Relaxed structures from a DFT study of these cases:
- MoO2Cl2 adsorbed on a full inhibitor layer of butylphosphonic acid (bound by BuPO3H2 → PC4H10O3* + ½ H2; 5.9 per nm²) on bare Mo(110)
- the reaction [C4H9O3P]H* + MoO2Cl2 → [C4H9O3P]MoOCl2(OH)* at a full inhibitor layer of butylphosphonic acid (bound by BuPO3H2 → PC4H10O3* + ½ H2; 5.9 per nm²) on bare Mo(110)
- the reaction MoO2Cl2 → MoOCl2* + O* at a full inhibitor layer of butylphosphonic acid (bound by BuPO3H2 → PC4H10O3* + ½ H2; 5.9 per nm²) on bare Mo(110)
- the reaction MoO2Cl2 → MoO2Cl* + Cl* at a full inhibitor layer of butylphosphonic acid (bound by BuPO3H2 → PC4H10O3* + ½ H2; 5.9 per nm²) on bare Mo(110)
- MoO2Cl2 adsorbed on a full inhibitor layer of butylphosphonic acid (bound by BuPO3H2 → PC4H10O3* + ½ H2; 5.9 per nm²), less one molecule per cell, on bare Mo(110)
- the reaction MoO2Cl2 → MoO2Cl* + Cl* at a full inhibitor layer of butylphosphonic acid (bound by BuPO3H2 → PC4H10O3* + ½ H2; 5.9 per nm²), less one molecule per cell, on bare Mo(110)
- the reaction [C4H9O3P]H* + MoO2Cl2 → [C4H9O3P]MoO2Cl* + HCl at a full inhibitor layer of butylphosphonic acid (bound by BuPO3H2 → PC4H10O3* + ½ H2; 5.9 per nm²), less one molecule per cell, on bare Mo(110)

They can include metastable forms and reference structures, such as a clean host or a free molecule. Learned potentials proposed many of the starting structures, and made any amorphous part.

A slab (C36Cl2H90Mo89O29P9), relaxed in r2SCAN+rVV10 with the first 44 atoms held:
255
Lattice="12.9631 0 0 -6.1003 11.8623 0 0 0 32.5" pbc="T T F"
Mo 6.482 0 6
Mo 9.15 0.539 6
Mo 11.819 1.078 6
Mo 1.525 1.618 6
Mo 4.194 2.157 6
Mo 6.863 2.696 6
Mo 9.532 3.235 6
Mo -0.762 3.774 6
Mo 1.906 4.314 6
Mo 4.575 4.853 6
Mo 7.244 5.392 6
Mo -3.05 5.931 6
Mo -0.381 6.47 6
Mo 2.288 7.01 6
Mo 4.957 7.549 6
Mo 7.625 8.088 6
Mo -2.669 8.627 6
Mo 0 9.166 6
Mo 2.669 9.706 6
Mo 5.338 10.245 6
Mo -4.957 10.784 6
Mo -2.288 11.323 6
Mo 0 0 8.223
Mo 2.669 0.539 8.223
Mo 5.338 1.078 8.223
Mo 8.007 1.618 8.223
Mo 10.676 2.157 8.223
Mo 0.381 2.696 8.223
Mo 3.05 3.235 8.223
Mo 5.719 3.774 8.223
Mo 8.388 4.314 8.223
Mo -1.906 4.853 8.223
Mo 0.763 5.392 8.223
Mo 3.431 5.931 8.223
Mo 6.1 6.47 8.223
Mo 8.769 7.01 8.223
Mo -1.525 7.549 8.223
Mo 1.144 8.088 8.223
Mo 3.813 8.627 8.223
Mo 6.482 9.166 8.223
Mo -3.813 9.706 8.223
Mo -1.144 10.245 8.223
Mo 1.525 10.784 8.223
Mo 4.194 11.323 8.223
Mo -0.759 3.755 10.434
Mo -0.384 6.464 10.427
Mo 2.286 6.987 10.443
Mo 4.958 7.539 10.444
Mo 7.616 8.105 10.44
Mo -2.664 8.627 10.42
Mo 0.003 9.159 10.441
Mo 2.665 9.721 10.432
Mo 5.353 10.257 10.448
Mo -2.29 11.331 10.413
Mo 6.488 0.01 10.451
Mo 9.137 0.545 10.478
Mo 11.808 1.071 10.451
Mo 1.53 1.616 10.467
Mo 4.213 2.186 10.48
Mo 6.876 2.722 10.49
Mo 9.512 3.238 10.46
Mo 1.922 4.325 10.494
Mo 4.573 4.848 10.503
Mo 7.243 5.375 10.458
Mo 9.91 5.921 10.467
Mo -4.97 10.771 10.468
Mo 2.665 0.539 12.538
Mo 0.4 2.636 12.538
Mo -1.888 4.855 12.512
Mo 8.793 7.015 12.481
Mo 1.103 8.061 12.52
Mo 3.848 8.645 12.49
Mo -1.164 10.226 12.498
Mo 5.343 1.089 12.579
Mo 8.048 1.606 12.615
Mo 10.645 2.185 12.623
Mo 0.752 5.367 12.615
Mo 6.072 6.486 12.573
Mo -3.78 9.693 12.591
Mo 4.182 11.326 12.6
Mo 3.055 3.251 12.725
Mo 5.794 3.858 12.72
Mo 3.437 5.95 12.725
Mo -1.481 7.555 12.71
Mo 6.449 9.14 12.691
Mo 1.496 10.738 12.699
Mo 6.865 11.845 12.701
Mo 8.376 4.306 12.863
O -1.715 6.145 14.344
O 7.81 0.255 14.435
O 2.796 1.575 14.443
O 8.754 5.928 14.404
O -1.256 9.059 14.401
O 0.188 1.426 14.505
O 3.716 7.654 14.47
O 1.244 9.183 14.467
O 6.743 10.414 14.477
O 3.141 4.887 14.586
O 6.199 7.601 14.573
O 5.221 1 14.698
O 10.911 2.434 14.688
O 4.069 11.424 14.745
O 0.666 4.921 14.834
O -3.895 9.527 14.751
O 8.197 3.487 15.133
O 5.889 4.293 15.108
H -0.322 11.614 15.246
H 1.194 0.516 15.315
P -2.951 6.15 15.27
H 2.497 7.293 15.307
P -0.048 9.373 15.306
H 4.648 10.112 15.285
P 3.974 1.515 15.448
P 4.939 7.89 15.407
H -3.35 8.327 15.411
P 8.93 0.113 15.49
P -0.87 1.975 15.518
H 4.896 3.614 15.508
P -5.054 10.226 15.468
H 8.832 2.343 15.642
P 1.987 5.22 15.555
H 0.004 3.937 15.666
O -0.123 10.813 15.845
O 4.874 9.351 15.91
O -4.644 11.639 15.942
O 4.17 2.917 15.977
O 1.985 6.724 15.957
O -3.093 7.52 15.985
P 7.057 3.941 16.098
H 10.65 4.083 16.103
O 9.133 1.474 16.161
O -0.258 3.172 16.293
H 5.432 11.76 16.518
H 6.492 1.66 16.635
C 10.332 5.007 16.573
H -0.286 7.419 16.607
H 2.299 9.919 16.6
H -2.471 11.306 16.551
H 4.503 6.015 16.826
H 7.281 8.339 16.754
C -0.072 8.459 16.835
C 3.825 0.458 16.892
C 11.884 0.854 16.888
C 2.627 10.907 16.913
H 2.046 3.324 16.962
H 9.38 4.801 17.047
C 4.831 7.041 16.999
C 7.664 9.33 17
C 2.247 4.382 17.118
O 7.404 5.079 17.062
H 4.862 0.451 17.243
H -0.039 0.69 17.165
C 6.701 2.562 17.212
H 3.329 4.453 17.238
H -0.64 5.596 17.167
H 0.954 8.474 17.212
H 3.671 10.762 17.207
H -4.264 9.16 17.322
H 5.859 6.936 17.353
C -1.638 5.543 17.605
H 8.769 6.958 17.563
H 7.689 2.415 17.654
H 2.93 7.84 17.672
H -2.039 8.71 17.71
H 1.923 1.052 17.797
H -1.928 6.553 17.882
C -1.011 9.017 17.914
H -0.993 10.105 17.898
H 5.878 10.166 17.899
H 10.684 2.318 17.999
H 4.712 2.866 18.006
C 3.954 7.782 18.046
H 0.807 11.36 18
C 2.952 0.835 18.085
C 11.144 1.344 18.15
H 4.31 8.807 18.138
C 1.886 11.446 18.131
C 6.922 9.989 18.159
H 8.208 0.641 18.253
H -5.59 10.964 18.34
H 10.317 0.668 18.363
C 5.73 2.802 18.369
H 0.537 4.678 18.39
C 1.603 4.845 18.421
H 3.347 1.74 18.538
O 8.84 6.895 18.526
H 1.766 5.913 18.58
H -0.984 3.829 18.737
H -3.578 10.679 18.71
H 5.932 3.772 18.799
H 10.321 4.219 18.925
C -1.659 4.675 18.858
C -3.112 11.578 19.122
H 5.34 0.837 19.197
H -0.083 2.09 19.184
H -0.392 7.443 19.213
H 6.63 8.151 19.211
H 2.18 9.625 19.189
H 2.055 2.962 19.31
Mo 7.819 5.501 19.332
H 3.847 6.049 19.312
C -0.577 8.515 19.287
H -2.07 11.301 19.286
H 12.57 0.387 19.395
C 12.08 1.359 19.352
C 3.963 7.126 19.426
C 7 9.154 19.431
C 2.335 10.688 19.37
C 5.829 1.769 19.486
O 6.178 5.636 19.537
H 0.384 8.968 19.531
H 3.421 10.807 19.477
H 6.872 1.517 19.644
C 2.211 4.015 19.555
H 3.296 4.162 19.552
H 8.044 9.012 19.72
H 4.944 7.258 19.867
Cl 8.486 3.374 20.023
H 1.92 7.571 20.1
C -1.395 5.396 20.167
H -0.371 5.758 20.247
H -2.57 8.449 20.153
H -2.068 6.242 20.278
H 5.162 9.892 20.322
H 1.344 0.435 20.352
C 2.955 7.633 20.445
C -1.563 8.785 20.414
C 2.366 0.073 20.462
C 6.208 9.728 20.595
H 0.569 11.054 20.583
C 11.401 1.607 20.687
H 4.211 2.566 20.706
H 10.93 2.587 20.732
H 3.156 8.664 20.733
H -1.61 9.846 20.662
C 1.658 11.101 20.666
C 5.257 2.272 20.804
H 8.023 0.26 20.947
H 10.618 0.864 20.866
H 6.614 10.682 20.936
H 2.937 0.857 20.96
C 1.667 4.25 20.956
H -1.576 4.732 21.014
H 0.644 3.885 21.053
H -3.758 11.068 21.125
H 5.813 3.145 21.151
H 1.671 5.305 21.229
H -1.265 8.255 21.321
Cl 8.427 6.357 21.403
H 3.038 7.033 21.353
H 6.228 9.039 21.441
H 12.119 1.535 21.507
H 1.955 10.445 21.487
H 5.316 1.505 21.58
H 2.278 3.717 21.688

A slab (C36Cl2H90Mo89O29P9, net moment 1 μB), relaxed in r2SCAN+rVV10 with the first 44 atoms held:
255
Lattice="12.9631 0 0 -6.1003 11.8623 0 0 0 32.5" pbc="T T F"
Mo 6.482 0 6
Mo 9.15 0.539 6
Mo 11.819 1.078 6
Mo 1.525 1.618 6
Mo 4.194 2.157 6
Mo 6.863 2.696 6
Mo 9.532 3.235 6
Mo -0.762 3.774 6
Mo 1.906 4.314 6
Mo 4.575 4.853 6
Mo 7.244 5.392 6
Mo -3.05 5.931 6
Mo -0.381 6.47 6
Mo 2.288 7.01 6
Mo 4.957 7.549 6
Mo 7.625 8.088 6
Mo -2.669 8.627 6
Mo 0 9.166 6
Mo 2.669 9.706 6
Mo 5.338 10.245 6
Mo -4.957 10.784 6
Mo -2.288 11.323 6
Mo 0 0 8.223
Mo 2.669 0.539 8.223
Mo 5.338 1.078 8.223
Mo 8.007 1.618 8.223
Mo 10.676 2.157 8.223
Mo 0.381 2.696 8.223
Mo 3.05 3.235 8.223
Mo 5.719 3.774 8.223
Mo 8.388 4.314 8.223
Mo -1.906 4.853 8.223
Mo 0.763 5.392 8.223
Mo 3.431 5.931 8.223
Mo 6.1 6.47 8.223
Mo 8.769 7.01 8.223
Mo -1.525 7.549 8.223
Mo 1.144 8.088 8.223
Mo 3.813 8.627 8.223
Mo 6.482 9.166 8.223
Mo -3.813 9.706 8.223
Mo -1.144 10.245 8.223
Mo 1.525 10.784 8.223
Mo 4.194 11.323 8.223
Mo -0.761 3.753 10.449
Mo 7.24 5.376 10.442
Mo -0.399 6.459 10.436
Mo 2.287 6.979 10.448
Mo 7.625 8.117 10.442
Mo -2.66 8.627 10.417
Mo 2.669 9.721 10.437
Mo 5.351 10.266 10.44
Mo -2.293 11.337 10.433
Mo 9.144 0.541 10.502
Mo 11.812 1.087 10.454
Mo 1.549 1.639 10.485
Mo 4.197 2.162 10.457
Mo 6.857 2.693 10.461
Mo 9.515 3.235 10.454
Mo 1.907 4.324 10.494
Mo 4.561 4.836 10.485
Mo -3.044 5.932 10.457
Mo 4.966 7.555 10.453
Mo -0.005 9.141 10.452
Mo -4.958 10.795 10.464
Mo 0.394 11.855 10.453
Mo -1.914 4.877 12.544
Mo 6.062 6.473 12.543
Mo 8.805 7.051 12.481
Mo 1.098 8.037 12.517
Mo 3.85 8.67 12.489
Mo -1.158 10.2 12.498
Mo 2.688 0.605 12.604
Mo 5.358 1.044 12.572
Mo 8.035 1.622 12.643
Mo 0.376 2.641 12.634
Mo 5.766 3.793 12.607
Mo 0.727 5.388 12.627
Mo -3.81 9.699 12.597
Mo -6.062 11.844 12.588
Mo 10.64 2.2 12.677
Mo 8.297 4.32 12.651
Mo 3.477 5.951 12.718
Mo 6.499 9.181 12.703
Mo 1.509 10.703 12.709
Mo 4.195 11.339 12.662
Mo 3.094 3.267 12.77
Mo -1.548 7.518 12.762
O 8.513 5.791 14.319
O 7.82 0.16 14.363
O 6.316 7.764 14.429
O -1.276 8.973 14.399
O 3.086 1.922 14.525
O 3.122 4.812 14.538
O -1.96 6.024 14.528
O 3.816 7.661 14.465
O 1.227 9.112 14.461
O 6.782 10.663 14.493
O 5.351 0.92 14.644
O 10.791 2.5 14.711
O -3.807 9.855 14.738
O 0.307 2.17 14.785
O 0.658 5.152 14.803
O 4.077 11.56 14.824
H 1.161 0.948 15.338
P 9.665 6.136 15.296
P 5.077 7.945 15.328
H -3.482 8.379 15.295
P -0.065 9.285 15.304
H -0.328 11.541 15.257
P 4.357 1.814 15.441
H 2.643 7.228 15.412
H 4.695 10.168 15.359
P -4.964 10.581 15.438
P 8.864 0.188 15.539
P 2.002 5.184 15.534
P -0.963 2.453 15.625
H -0.433 4.51 15.742
O 1.547 0.16 15.839
O 4.973 3.151 15.763
O -3.481 7.566 15.879
O 4.963 9.368 15.92
O -0.171 10.714 15.856
O 2.227 6.627 16.09
O 8.795 1.547 16.159
H 11.852 0.298 16.435
O -0.828 3.827 16.362
H 9.77 4.116 16.512
H 4.835 5.911 16.519
H -0.284 7.266 16.514
H 2.31 9.866 16.48
H -2.273 11.68 16.543
H 1.733 3.192 16.769
C 9.532 5.149 16.763
C 5.195 6.911 16.782
C -0.079 8.303 16.793
H 7.395 8.723 16.763
C 4.122 0.8 16.915
C 11.975 1.256 16.942
C 2.605 10.839 16.874
C 2.108 4.188 17.012
H 8.465 5.159 17.012
H 6.264 6.794 16.999
C 7.785 9.716 16.991
H 5.405 3.389 17.095
H 3.655 10.705 17.149
H 3.189 4.083 17.158
H 0.942 8.314 17.183
H 5.16 0.682 17.256
H 0.045 1.277 17.3
H 8.133 2.239 17.25
H -4.141 9.54 17.303
H -1.59 5.947 17.573
H -2.071 8.548 17.6
H 3.412 7.693 17.719
H 2.235 1.354 17.804
C -2.594 5.696 17.929
C -1.047 8.819 17.868
H -1.009 9.909 17.911
H 5.985 10.51 17.903
H 10.313 2.199 18.008
C 4.453 7.505 17.989
H 0.789 11.127 18.031
C 3.269 1.184 18.108
C 11.028 1.393 18.144
O 7.962 2.847 18.077
O 5.528 3.629 18.109
H 10.425 0.487 18.217
H 0.387 4.711 18.237
H 4.884 8.478 18.231
C 7.04 10.365 18.15
C 1.871 11.214 18.157
C 1.478 4.741 18.304
H -3.038 6.629 18.284
H -5.498 11.352 18.337
H 8.183 0.392 18.412
H 1.767 5.788 18.436
H 3.638 2.111 18.545
H -1.881 3.865 18.714
H -3.121 10.995 18.677
H 4.142 5.61 18.945
P 6.774 3.276 18.958
H 2.189 9.268 19.004
C 3.305 0.067 19.148
C 10.477 4.695 19.071
H 6.846 8.479 19.141
C 4.502 6.606 19.212
H -0.661 7.162 19.168
C -0.693 8.249 19.236
H 1.698 2.876 19.341
H 9.488 4.285 19.271
H 7.957 6.447 19.319
C 2.346 10.311 19.293
H -0.619 2.5 19.448
C 7.171 9.492 19.391
H 3.434 10.419 19.388
H -1.754 11.753 19.444
H 6.072 1.088 19.54
C 11.768 1.567 19.464
C 1.965 3.922 19.501
H 3.059 3.957 19.506
H 5.541 6.467 19.518
H 0.322 8.561 19.495
H 12.496 0.762 19.571
O 7.185 4.512 19.734
H -4.736 9.388 19.655
H 1.417 0.494 20.116
C 6.38 1.973 20.105
H 2.646 7.299 20.098
H -2.679 8.348 20.121
H -0.858 5.544 20.235
O 8.209 6.803 20.182
C -1.657 8.673 20.333
C 2.462 0.335 20.383
C -1.897 5.243 20.358
C 3.697 7.169 20.373
H 5.329 10.11 20.36
H 10.038 2.306 20.541
H -1.664 9.759 20.451
C 10.815 1.548 20.646
H 7.331 1.732 20.59
C 6.386 9.97 20.602
H 0.602 10.576 20.563
C 1.693 10.583 20.638
H 10.323 0.575 20.725
H 4.374 2.518 20.701
H -2.452 6.109 20.715
H 4.081 8.144 20.681
H 2.796 1.227 20.912
C 1.443 4.351 20.865
H 0.412 4.038 21.018
H 1.489 5.433 21
H 6.761 10.919 20.989
H 1.988 11.557 21.032
H -1.926 4.486 21.145
H -3.598 11.359 21.081
C 5.35 2.353 21.168
H 3.747 6.511 21.239
H -1.379 8.239 21.295
H 6.453 9.237 21.408
H 1.979 9.829 21.373
Mo 7.594 5.55 21.514
H 11.33 1.734 21.59
H 5.63 3.303 21.629
H 2.042 3.896 21.657
H 4.923 0.343 21.829
O 6.042 5.848 22.043
C 5.247 1.297 22.262
Cl 8.423 3.554 22.407
H 6.249 1.126 22.67
H 3.293 1.887 23.012
Cl 8.853 6.776 23.02
C 4.307 1.715 23.382
H 4.651 2.643 23.845
H 4.25 0.953 24.16

A slab (C32Cl2H80Mo89O26P8), relaxed in r2SCAN+rVV10 with the first 44 atoms held:
237
Lattice="12.9631 0 0 -6.1003 11.8623 0 0 0 32.5" pbc="T T F"
Mo 6.482 0 6
Mo 9.15 0.539 6
Mo 11.819 1.078 6
Mo 1.525 1.618 6
Mo 4.194 2.157 6
Mo 6.863 2.696 6
Mo 9.532 3.235 6
Mo -0.762 3.774 6
Mo 1.906 4.314 6
Mo 4.575 4.853 6
Mo 7.244 5.392 6
Mo -3.05 5.931 6
Mo -0.381 6.47 6
Mo 2.288 7.01 6
Mo 4.957 7.549 6
Mo 7.625 8.088 6
Mo -2.669 8.627 6
Mo 0 9.166 6
Mo 2.669 9.706 6
Mo 5.338 10.245 6
Mo -4.957 10.784 6
Mo -2.288 11.323 6
Mo 0 0 8.223
Mo 2.669 0.539 8.223
Mo 5.338 1.078 8.223
Mo 8.007 1.618 8.223
Mo 10.676 2.157 8.223
Mo 0.381 2.696 8.223
Mo 3.05 3.235 8.223
Mo 5.719 3.774 8.223
Mo 8.388 4.314 8.223
Mo -1.906 4.853 8.223
Mo 0.763 5.392 8.223
Mo 3.431 5.931 8.223
Mo 6.1 6.47 8.223
Mo 8.769 7.01 8.223
Mo -1.525 7.549 8.223
Mo 1.144 8.088 8.223
Mo 3.813 8.627 8.223
Mo 6.482 9.166 8.223
Mo -3.813 9.706 8.223
Mo -1.144 10.245 8.223
Mo 1.525 10.784 8.223
Mo 4.194 11.323 8.223
Mo -0.76 3.765 10.449
Mo 4.569 4.864 10.422
Mo 7.242 5.376 10.438
Mo 2.287 7.009 10.435
Mo 4.952 7.55 10.444
Mo 7.633 8.091 10.43
Mo -2.665 8.62 10.442
Mo 5.348 10.245 10.439
Mo -2.284 11.328 10.442
Mo 6.493 0.011 10.493
Mo 9.155 0.53 10.503
Mo 11.815 1.081 10.464
Mo 1.527 1.612 10.452
Mo 4.2 2.152 10.454
Mo 6.88 2.701 10.488
Mo 9.523 3.227 10.489
Mo 1.896 4.314 10.464
Mo 9.916 5.912 10.463
Mo -0.392 6.473 10.451
Mo -0.002 9.165 10.476
Mo 2.668 9.722 10.466
Mo -4.955 10.795 10.453
Mo 5.726 3.825 12.521
Mo 8.788 6.979 12.49
Mo 2.728 0.602 12.594
Mo 5.258 1.122 12.645
Mo 0.425 2.659 12.631
Mo 2.995 3.305 12.575
Mo -1.903 4.878 12.585
Mo 0.731 5.433 12.613
Mo 3.484 5.917 12.584
Mo 6.025 6.454 12.573
Mo 1.148 8.086 12.563
Mo 3.808 8.613 12.595
Mo 6.562 9.103 12.555
Mo -3.869 9.71 12.608
Mo -1.143 10.281 12.551
Mo 4.266 11.286 12.635
Mo 6.87 11.795 12.636
Mo 8.072 1.573 12.691
Mo 10.738 2.191 12.673
Mo 8.364 4.309 12.749
Mo -1.583 7.549 12.739
Mo 1.463 10.788 12.753
O 5.515 2.614 14.394
O 6.412 7.812 14.382
O -1.362 8.967 14.399
O 3.283 4.834 14.512
O 8.482 5.861 14.474
O 1.138 9.153 14.548
O 7.905 0.081 14.599
O 8.016 2.947 14.563
O -1.986 6.112 14.58
O 4.238 11.345 14.739
O 0.574 2.436 14.818
O 0.846 5.426 14.823
O 4.003 8.428 14.813
O -3.862 9.949 14.777
O 2.479 0.628 14.911
O 10.998 2.41 14.852
O -5.9 11.513 14.919
H 1.845 1.414 14.953
H -0.465 11.341 15.158
P 6.677 3.017 15.325
H 7.014 5.136 15.303
P -0.178 9.257 15.332
P 9.675 6.235 15.391
H 3.032 7.471 15.413
P 5.391 8.272 15.443
H -3.575 8.463 15.405
P -4.481 11.199 15.377
P 2.227 5.379 15.489
H 6.04 10.383 15.51
P 3.013 11.739 15.547
H -0.186 4.729 15.619
H 9.885 1.836 15.739
P -0.689 2.639 15.666
O 6.499 4.494 15.848
O -0.407 10.709 15.918
O 2.574 6.798 16.022
O -3.498 7.662 15.993
O 5.866 9.598 16.101
O -0.678 4.086 16.24
O 9.357 1.21 16.328
H -0.462 7.214 16.396
H 6.655 0.998 16.49
H 5.033 6.196 16.524
H 2.421 9.64 16.478
H 9.501 4.195 16.556
C 6.548 2.036 16.803
H 4.39 2.283 16.81
H 1.885 3.424 16.806
C 5.436 7.16 16.836
C -0.169 8.203 16.77
H 11.954 0.626 16.865
C 9.701 5.225 16.87
C 2.803 10.574 16.89
C 2.268 4.427 17.009
H 6.505 7.009 17.027
C -0.672 1.626 17.146
H 0.874 8.103 17.081
C -4.175 11.161 17.146
H 3.334 4.316 17.233
H -2.222 5.23 17.197
H 3.845 10.372 17.165
H -3.122 10.853 17.199
H 0.381 1.542 17.431
H 1.912 0.334 17.493
C 5.214 2.232 17.532
H 7.387 2.26 17.464
H -2.085 8.73 17.636
H 7.973 9.245 17.716
H 7.755 5.466 17.809
H 4.758 0.178 17.947
H 0.499 5.255 17.934
H 3.699 7.9 17.881
H 0.98 11.154 17.904
C 8.808 5.647 18.041
C -1.042 8.638 17.951
H 6.887 10.588 17.988
H 10.466 2.358 18.057
H 5.237 3.187 18.07
C 4.746 7.676 18.098
C -5.03 10.286 18.056
C 2.04 11.031 18.131
C 1.546 5.08 18.191
H 8.921 6.722 18.22
C 11.501 2.161 18.341
H -0.721 9.623 18.305
H 1.992 6.06 18.387
H 5.214 8.614 18.411
H 8.505 0.148 18.457
C 4.957 1.093 18.515
H -1.036 3.114 18.667
H -1.228 6.64 18.709
H 2.884 1.595 18.927
H 4.393 5.714 18.913
H 1.832 9.05 18.943
H 11.091 0.213 19.144
H 5.866 0.911 19.092
H 9.019 3.808 19.143
C -0.935 7.626 19.086
H 1.249 3.221 19.231
C 4.818 6.671 19.241
C 9.186 4.878 19.304
C 2.206 10.03 19.268
H 0.116 7.532 19.381
C 11.519 1.163 19.493
C 3.814 1.393 19.467
C 1.616 4.231 19.455
H 10.261 4.999 19.486
H 5.868 6.468 19.478
H 3.274 9.888 19.466
C -4.58 10.373 19.507
H -3.525 10.088 19.583
H -0.404 0.947 19.767
H 2.662 4.112 19.755
H -4.635 11.414 19.843
H -2.84 8.008 20.043
H 4.03 2.279 20.068
H 7.531 8.458 20.069
H 3.639 0.567 20.157
O 7.28 2.309 20.312
H -0.245 4.902 20.348
H 3.038 7.356 20.272
C -1.779 7.978 20.3
H 7.338 5.14 20.402
C 7.53 9.497 20.412
H 6.491 9.839 20.413
H 0.436 10.643 20.374
H 9.702 1.839 20.463
C 8.406 5.322 20.53
C 4.093 7.162 20.485
C 1.5 10.461 20.542
C 0.814 4.816 20.608
C 10.75 1.658 20.709
H 8.546 6.387 20.73
H -1.503 8.954 20.706
H 4.529 8.097 20.849
H 1.172 5.814 20.872
H 1.927 11.393 20.92
H 11.168 2.598 21.081
H -1.653 7.239 21.095
H 4.146 6.433 21.292
H 1.592 9.71 21.329
H 8.726 4.774 21.419
H 7.886 9.509 21.443
H 10.782 0.936 21.527
H 0.89 4.191 21.499
Mo 6.581 2.237 21.867
O 5.727 0.795 22.106
Cl 5.173 4.014 22.189
Cl 8.211 2.466 23.444
